Relaxed structures: R-3c Ba3W2O9(11-20) on P42/mnm TiO2(100)

1 cell of Ba3W2O9(11-20) on 6 of TiO2(100), with [1-10-1] along [01-2]; the film is strained by +1.4% and −0.5% in the plane and −0.3% along its normal. The learned potential PET-MAD placed the film on the substrate, for up to three pairs of terminations. DFT then relaxed up to 6 Å on each side of the interface, with the rest of the substrate held and the rest of the film rigid, and the same atoms of each slab alone.

The strained slab of R-3c Ba3W2O9(11-20) alone (24 Ba, 72 O and 16 W atoms), relaxed in r2SCAN+rVV10:
112
Lattice="5.9148 4.5875 0 -5.9148 9.175 0 0 0 32" pbc="T T F"
O -2.838 6.605 6.851
O 3.011 6.776 6.852
Ba 0.099 2.045 7.045
O -2.87 11.278 6.973
Ba 0.08 11.34 7.046
Ba 0.088 6.696 7.07
O 1.531 4.333 7.618
O 4.504 4.34 7.606
O -4.329 9.04 7.606
O -1.355 9.047 7.616
O -1.544 4.388 7.789
O 1.718 8.992 7.79
W 3.022 3.59 8.343
W -2.845 9.791 8.342
W -2.874 5.838 8.451
W 3.05 7.541 8.453
O 1.754 2.098 9.13
O -1.578 11.283 9.129
O -1.44 6.623 9.286
O 4.475 6.733 9.273
O 1.616 6.758 9.288
O 1.617 11.235 9.274
O 3.041 4.294 10.015
O 3.046 8.984 9.973
O -2.864 9.088 10.014
Ba 0.051 4.369 10.152
Ba 0.126 9.022 10.153
Ba 0.087 13.577 10.177
O 0.119 2.046 11.837
Ba -2.831 6.715 11.818
Ba 3.007 6.684 11.821
Ba -2.869 11.283 11.776
O 0.053 11.348 11.838
O 0.087 6.697 12.012
O 1.497 4.449 12.666
O 4.721 4.42 12.745
O -1.353 4.489 12.657
O -1.321 8.947 12.671
O 1.527 8.906 12.652
O -4.548 8.973 12.739
W 0.092 1.278 13.478
W 0.082 5.234 13.484
W 0.095 8.159 13.484
W 0.085 12.116 13.48
O -1.192 6.714 14.223
O 1.368 6.68 14.22
O 1.525 2.027 14.307
O -1.323 2.066 14.295
O 1.5 11.329 14.295
O -1.35 11.37 14.31
O 0.092 13.578 14.95
Ba 3.084 4.416 15.142
O 0.059 4.466 15.125
O 0.125 8.927 15.126
Ba -2.905 8.977 15.142
Ba 3.045 8.991 15.186
Ba 0.088 6.696 16.812
Ba 0.127 2.127 16.854
O -2.838 6.633 16.873
O 3.01 6.761 16.874
Ba 0.05 11.272 16.857
O -2.87 11.284 17.049
O 4.485 4.318 17.689
O 1.636 4.36 17.707
O -1.46 9.037 17.703
O -4.311 9.076 17.693
O -1.59 4.386 17.775
O 1.764 9.007 17.781
W 3.052 3.572 18.52
W -2.866 5.866 18.514
W 3.042 7.528 18.517
W -2.875 9.822 18.52
O 1.765 2.126 19.259
O -1.433 6.614 19.343
O -4.28 6.654 19.331
O 4.457 6.742 19.331
O 1.608 6.783 19.346
O -1.59 11.268 19.256
O 3.049 8.99 19.986
O 3.083 4.339 20.162
Ba 0.052 4.389 20.178
Ba 0.126 9.004 20.178
O -2.899 9.053 20.162
Ba 0.087 13.579 20.223
Ba -2.869 11.283 21.826
Ba -2.82 6.733 21.858
Ba 2.997 6.669 21.86
O 0.08 2.004 21.983
O 0.09 6.692 22.025
O 0.094 11.384 21.987
O 1.513 4.44 22.72
O -1.345 4.465 22.712
O -1.333 8.947 22.723
O 1.523 8.919 22.713
O 4.716 4.392 22.876
O -4.537 8.992 22.873
W 0.089 5.248 23.549
W 0.088 8.133 23.549
W 0.065 1.294 23.655
W 0.112 12.091 23.661
O -1.241 6.702 24.2
O 1.413 6.68 24.204
O 1.552 2.048 24.384
O 4.484 6.622 24.376
O -4.305 6.762 24.378
O -1.376 11.342 24.391
Ba 3.047 8.992 24.944
Ba 3.058 4.343 24.955
Ba -2.875 9.049 24.954
O 0.092 13.574 25.034
O 0.046 4.482 25.149
O 0.129 8.905 25.146
